Relaxed surfaces of Sr7W4O19 (C2/m)

Miller indices refer to the conventional cell with roughly a = 13.7 Å, b = 5.6 Å, c = 10.5 Å, beta = 98.2°. A slab's termination, or an adsorbate's site, needn't be the most stable one. Unless it was free, the lattice is the bulk crystal's, which may come from another functional.

A (100) slab (38 O, 14 Sr and 8 W atoms), relaxed in r2SCAN+rVV10 with the first 24 atoms held:
60
Lattice="5.5723 0 0 0 10.4031 0 0 0 29.1431" pbc="T T F"
O 1.341 7.328 12.154
O 4.231 7.328 12.154
Sr 2.786 2.707 12.303
O 2.786 5.168 12.563
O 1.371 0.606 12.852
O 4.201 0.606 12.852
Sr 0 4.993 13.081
W 2.786 6.833 13.562
O 2.786 8.655 13.829
Sr 0 8.914 14.005
O 1.354 3.094 14.458
O 4.218 3.094 14.458
O 1.432 6.334 14.685
O 4.14 6.334 14.685
Sr 2.786 0.514 15.138
O 0 0.774 15.314
W 0 2.595 15.581
Sr 2.786 4.435 16.062
O 1.415 8.822 16.291
O 4.157 8.822 16.291
O 0 4.26 16.58
Sr 0 6.721 16.84
O 1.445 2.1 16.989
O 4.127 2.1 16.989
O 1.365 2.082 7.72
O 4.208 2.082 7.72
Sr 0 10.2 8.541
O 2.786 10.295 8.582
W 2.786 1.717 8.723
Sr 0 3.352 9.379
O 1.361 7.841 9.514
O 4.211 7.841 9.514
O 2.786 3.424 9.745
Sr 2.786 5.867 10.221
O 1.335 1.218 10.274
O 4.237 1.218 10.274
O 0 5.625 10.454
W 0 7.505 10.654
O 0 9.46 11.136
Sr 2.786 9.484 11.12
W 0 1.017 11.714
O 0 2.86 11.886
O 2.786 6.569 17.257
W 2.786 8.411 17.429
Sr 0 10.347 18.023
O 2.786 10.371 18.007
W 2.786 1.923 18.489
O 2.786 3.803 18.689
Sr 0 3.561 18.922
O 1.451 8.21 18.869
O 4.121 8.21 18.869
O 0 6.004 19.398
O 1.425 1.587 19.629
O 4.147 1.587 19.629
Sr 2.786 6.076 19.764
W 0 7.711 20.42
O 0 9.536 20.561
Sr 2.786 9.631 20.602
O 1.422 7.346 21.423
O 4.151 7.346 21.423

A (20-1) slab (38 O, 14 Sr and 8 W atoms), relaxed in r2SCAN+rVV10 with the first 22 atoms held:
60
Lattice="5.5723 0 0 2.7862 11.6 0 0 0 27.5564" pbc="T T F"
Sr 5.572 1.561 11.796
O 1.354 3.906 11.784
O 4.218 3.906 11.784
O 2.786 1.116 12.116
W 2.786 9.751 12.29
O 5.572 6.291 12.44
Sr 2.786 6.398 12.734
O 4.157 8.774 13.017
O 6.987 8.774 13.017
O 2.786 11.175 13.475
Sr 2.786 2.965 13.761
Sr 5.572 10.801 13.796
O 5.572 2.591 14.081
O 1.371 4.992 14.539
O 4.201 4.992 14.539
Sr 5.572 7.367 14.822
O 2.786 7.475 15.117
W 5.572 4.014 15.267
O 2.786 1.05 15.441
Sr 5.572 0.605 15.76
O 4.14 9.86 15.772
O 7.004 9.86 15.772
O 2.786 5.711 7.981
Sr 5.572 6.126 7.988
O 4.137 8.125 8.43
O 7.008 8.125 8.43
Sr 2.786 10.452 9.009
O 5.572 10.695 9.023
W 2.786 7.141 9.162
O 5.572 4.238 9.409
O 1.438 1.445 9.708
O 4.134 1.445 9.708
Sr 2.786 3.692 9.671
W 2.786 0.399 10.303
O 4.141 6.213 10.281
O 7.004 6.213 10.281
O 2.786 8.479 10.717
Sr 5.572 8.484 10.744
W 5.572 4.95 11.167
O 4.117 10.72 11.175
O 7.028 10.72 11.175
O 1.33 3.046 16.381
O 4.242 3.046 16.381
W 2.786 8.816 16.39
Sr 2.786 5.282 16.813
O 5.572 5.287 16.84
W 2.786 1.767 17.253
O 4.218 7.553 17.276
O 6.927 7.553 17.276
O 1.438 0.721 17.848
O 4.134 0.721 17.848
Sr 5.572 10.074 17.885
O 2.786 9.527 18.147
W 5.572 6.625 18.395
O 2.786 3.071 18.534
Sr 5.572 3.314 18.547
O 4.222 5.641 19.126
O 6.923 5.641 19.126
Sr 2.786 7.64 19.568
O 5.572 8.054 19.575

A (401) slab (76 O, 28 Sr and 16 W atoms), relaxed in r2SCAN+rVV10 with the first 48 atoms held:
120
Lattice="5.5723 0 0 -2.7862 22.8055 0 0 0 27.7321" pbc="T T F"
O 0 16.686 11.803
O 2.786 19.143 11.813
O 0 0.042 11.989
Sr 2.786 0.342 12.081
W 0 14.881 12.222
Sr 0 6.61 12.289
O 0 12.87 12.325
Sr 2.786 12.87 12.325
Sr 2.786 16.716 12.294
W 2.786 21.029 12.274
W 2.786 4.711 12.376
Sr 2.786 9.024 12.355
W 0 10.858 12.427
Sr 0 19.129 12.36
Sr 0 2.592 12.568
O 2.786 2.891 12.66
O 2.786 6.597 12.836
O 0 9.054 12.846
O -1.371 14.871 13.441
O 1.371 14.871 13.441
O -1.432 20.886 13.494
O 1.432 20.886 13.494
O 1.341 4.654 13.867
O 4.231 4.654 13.867
O -1.341 11.149 13.866
O 1.341 11.149 13.866
O -1.354 17.724 14.238
O 1.354 17.724 14.238
O 1.371 0.932 14.291
O 4.201 0.932 14.291
O 0 6.75 14.886
O 2.786 9.207 14.896
O 2.786 12.912 15.072
Sr 0 13.212 15.164
W 0 4.946 15.305
O 0 2.934 15.407
Sr 2.786 2.934 15.407
Sr 2.786 6.78 15.377
Sr 0 9.193 15.443
W 2.786 11.093 15.357
Sr 2.786 19.48 15.372
Sr 0 21.894 15.438
W 0 0.922 15.51
W 0 17.58 15.458
Sr 2.786 15.461 15.651
O 0 15.761 15.743
O 0 19.466 15.919
O 2.786 21.923 15.929
O 3.958 1.533 7.599
O -1.369 14.741 8.107
O 1.37 14.725 8.124
O 1.785 8.313 8.177
O -1.414 20.884 8.172
O 1.379 20.906 8.166
O -0.289 6.604 8.497
O 3.092 3.929 8.637
O -0.225 9.985 8.663
W 3.035 2.113 8.966
O 1.197 2.106 9.116
Sr 0.011 4.148 9.116
W 0.216 8.256 9.167
Sr 2.951 10.271 9.161
W 2.795 14.668 9.18
Sr 2.777 22.777 9.196
Sr 2.908 6.4 9.32
Sr 0.004 16.499 9.28
W -0.012 20.903 9.277
O 2.798 12.781 9.423
Sr 2.771 19.173 9.384
O 2.742 0.083 9.513
Sr 0.03 12.764 9.512
O 0.004 18.995 9.605
O 2.787 16.569 9.651
O 4.183 8.207 10.279
O 4.207 2.113 10.367
O 1.257 7.919 10.634
O -1.344 14.574 10.79
O 1.36 14.571 10.803
O -1.359 21.021 10.821
O 1.352 21.036 10.814
O 1.435 4.808 11.127
O 4.146 4.894 11.161
O 1.348 10.841 11.178
O 4.182 10.909 11.244
O 4.182 4.894 16.488
O 1.348 4.962 16.554
O 4.146 10.909 16.571
O 1.435 10.996 16.605
O 1.36 1.233 16.929
O 4.229 1.229 16.942
O -1.434 17.573 16.918
O 1.427 17.588 16.912
O 1.257 7.885 17.098
O -1.365 13.69 17.365
O 4.183 7.596 17.453
O 2.791 19.614 18.127
O 0.001 22.04 18.081
Sr 0.03 3.039 18.22
O 2.742 15.721 18.22
O 2.798 3.023 18.309
Sr -0.015 19.436 18.348
Sr 2.908 9.403 18.413
Sr -0.009 15.833 18.536
W 2.774 17.706 18.455
Sr 2.79 22.11 18.452
W 2.795 1.136 18.552
Sr 2.951 5.532 18.572
W 0.216 7.548 18.565
Sr 0.011 11.656 18.616
O 1.197 13.697 18.617
W 3.035 13.691 18.766
O -0.225 5.819 19.069
O 3.092 11.874 19.096
O -0.289 9.2 19.236
O 1.37 1.079 19.608
O 4.203 1.063 19.625
O 1.785 7.491 19.555
O -1.407 17.703 19.566
O 1.372 17.725 19.56
O -1.615 14.271 20.134

A (001) slab (19 O, 7 Sr and 4 W atoms), relaxed in r2SCAN+rVV10:
30
Lattice="5.5723 0 0 -2.7862 6.828 0 0 0 24.7192" pbc="T T F"
O 2.786 6.046 7.944
Sr 0 5.685 7.963
O 2.786 1.179 8.704
O -1.374 3.808 8.814
O 1.374 3.808 8.814
Sr 0 1.588 8.907
W 2.786 4.789 9.396
O -1.333 6.186 10.123
O 1.333 6.186 10.123
W 2.786 0.791 10.505
O 1.401 1.874 11.039
O 4.171 1.874 11.039
O 2.786 4.336 11.185
Sr 0 4.116 11.45
Sr 0 0 12.36
O 2.786 0 12.36
Sr 2.786 2.712 13.269
O 0 2.492 13.534
O -1.385 4.954 13.681
O 1.385 4.954 13.681
W 0 6.037 14.214
O 1.453 0.642 14.597
O 4.12 0.642 14.597
W 0 2.039 15.323
Sr 2.786 5.24 15.813
O 1.412 3.02 15.905
O 4.16 3.02 15.905
O 0 5.649 16.015
O 0 0.782 16.775
Sr 2.786 1.143 16.756

A (100) slab (57 O, 21 Sr and 12 W atoms), relaxed in r2SCAN+rVV10 with the first 38 atoms held:
90
Lattice="5.5723 0 0 0 10.4031 0 0 0 35.9011" pbc="T T F"
O 2.786 8.655 13.829
Sr 0 8.914 14.005
O 1.354 3.094 14.458
O 4.218 3.094 14.458
O 1.432 6.334 14.685
O 4.14 6.334 14.685
Sr 2.786 0.514 15.138
O 0 0.774 15.314
W 0 2.595 15.581
Sr 2.786 4.435 16.062
O 1.415 8.822 16.291
O 4.157 8.822 16.291
O 0 4.26 16.58
Sr 0 6.721 16.84
O 1.445 2.1 16.989
O 4.127 2.1 16.989
O 2.786 6.604 17.318
W 2.786 8.451 17.452
Sr 0 0 17.951
O 2.786 0 17.951
W 2.786 1.952 18.449
O 2.786 3.799 18.583
O 1.445 8.303 18.912
O 4.127 8.303 18.912
Sr 0 3.682 19.061
O 0 6.143 19.321
O 1.415 1.581 19.61
O 4.157 1.581 19.61
Sr 2.786 5.968 19.84
W 0 7.808 20.32
O 0 9.63 20.587
Sr 2.786 9.889 20.764
O 1.432 4.069 21.216
O 4.14 4.069 21.216
O 1.354 7.309 21.443
O 4.218 7.309 21.443
Sr 0 1.489 21.896
O 2.786 1.749 22.072
O 1.364 2.063 7.744
O 4.209 2.063 7.744
Sr 0 10.19 8.557
O 2.786 10.282 8.606
W 2.786 1.702 8.747
Sr 0 3.334 9.4
O 1.358 7.846 9.496
O 4.214 7.846 9.496
O 2.786 3.412 9.762
Sr 2.786 5.863 10.239
O 1.338 1.203 10.307
O 4.234 1.203 10.307
O 0 5.614 10.424
W 0 7.493 10.632
Sr 2.786 9.471 11.127
O 0 9.44 11.158
W 0 0.998 11.75
O 0 2.839 11.912
O 1.351 7.288 12.118
O 4.221 7.288 12.118
Sr 2.786 2.702 12.28
O 2.786 5.148 12.586
O 1.371 0.575 12.89
O 4.201 0.575 12.89
Sr 0 5.014 13.079
W 2.786 6.839 13.566
W 2.786 3.564 22.335
Sr 0 5.389 22.822
O 1.371 9.828 23.011
O 4.201 9.828 23.011
O 2.786 5.255 23.315
Sr 2.786 7.701 23.621
O 1.351 3.115 23.783
O 4.221 3.115 23.783
O 0 7.564 23.989
W 0 9.405 24.151
O 0 0.963 24.743
Sr 2.786 0.932 24.774
W 0 2.91 25.27
O 0 4.789 25.477
O 1.338 9.201 25.594
O 4.234 9.201 25.594
Sr 2.786 4.54 25.662
O 2.786 6.991 26.139
O 1.358 2.557 26.405
O 4.214 2.557 26.405
Sr 0 7.069 26.501
W 2.786 8.701 27.154
O 2.786 0.121 27.295
Sr 0 0.213 27.344
O 1.364 8.34 28.157
O 4.209 8.34 28.157

A (20-1) slab (57 O, 21 Sr and 12 W atoms), relaxed in r2SCAN+rVV10 with the first 38 atoms held:
90
Lattice="5.5723 0 0 2.7862 11.6 0 0 0 33.6171" pbc="T T F"
O 4.157 8.774 13.017
O 6.987 8.774 13.017
O 2.786 11.175 13.475
Sr 2.786 2.965 13.761
Sr 5.572 10.801 13.796
O 5.572 2.591 14.081
O 1.371 4.992 14.539
O 4.201 4.992 14.539
Sr 5.572 7.367 14.822
O 2.786 7.475 15.117
W 5.572 4.014 15.267
O 2.786 1.05 15.441
Sr 5.572 0.605 15.76
O 4.14 9.86 15.772
O 7.004 9.86 15.772
O 1.341 3.044 16.367
O 4.231 3.044 16.367
W 2.786 8.8 16.395
Sr 2.786 5.311 16.809
O 5.572 5.311 16.809
W 2.786 1.821 17.222
O 4.231 7.578 17.25
O 6.913 7.578 17.25
O 1.432 0.761 17.845
O 4.14 0.761 17.845
Sr 5.572 10.016 17.857
O 2.786 9.572 18.177
W 5.572 6.607 18.351
O 2.786 3.146 18.5
Sr 5.572 3.254 18.795
O 1.371 5.629 19.078
O 4.201 5.629 19.078
O 5.572 8.03 19.536
Sr 2.786 11.42 19.822
Sr 2.786 7.656 19.856
O 5.572 11.046 20.142
O 1.415 1.847 20.6
O 4.157 1.847 20.6
O 2.786 5.711 7.979
Sr 5.572 6.12 7.998
O 4.137 8.123 8.432
O 7.008 8.123 8.432
Sr 2.786 10.444 9.014
O 5.572 10.696 9.026
W 2.786 7.139 9.164
O 5.572 4.222 9.424
O 1.441 1.444 9.716
O 4.131 1.444 9.716
Sr 2.786 3.693 9.669
W 2.786 0.394 10.311
O 4.144 6.204 10.273
O 7.001 6.204 10.273
O 2.786 8.47 10.722
Sr 5.572 8.479 10.747
W 5.572 4.945 11.174
O 4.116 10.716 11.178
O 7.028 10.716 11.178
Sr 5.572 1.573 11.775
O 1.377 3.917 11.788
O 4.196 3.917 11.788
O 2.786 1.108 12.132
W 2.786 9.753 12.303
O 5.572 6.311 12.423
Sr 2.786 6.394 12.729
Sr 2.786 4.227 20.888
O 5.572 4.311 21.195
W 2.786 0.868 21.314
O 2.786 9.513 21.485
O 4.196 6.704 21.829
O 6.949 6.704 21.829
Sr 5.572 9.048 21.842
W 5.572 5.676 22.443
O 4.242 11.505 22.44
O 6.902 11.505 22.44
Sr 5.572 2.142 22.87
O 2.786 2.151 22.895
O 1.428 4.417 23.344
O 4.144 4.417 23.344
W 2.786 10.227 23.306
Sr 2.786 6.928 23.948
O 4.131 9.177 23.901
O 7.013 9.177 23.901
O 5.572 6.399 24.193
W 2.786 3.482 24.453
Sr 2.786 0.177 24.603
O 2.786 11.525 24.591
O 1.436 2.498 25.186
O 4.137 2.498 25.186
Sr 5.572 4.502 25.619
O 2.786 4.91 25.638
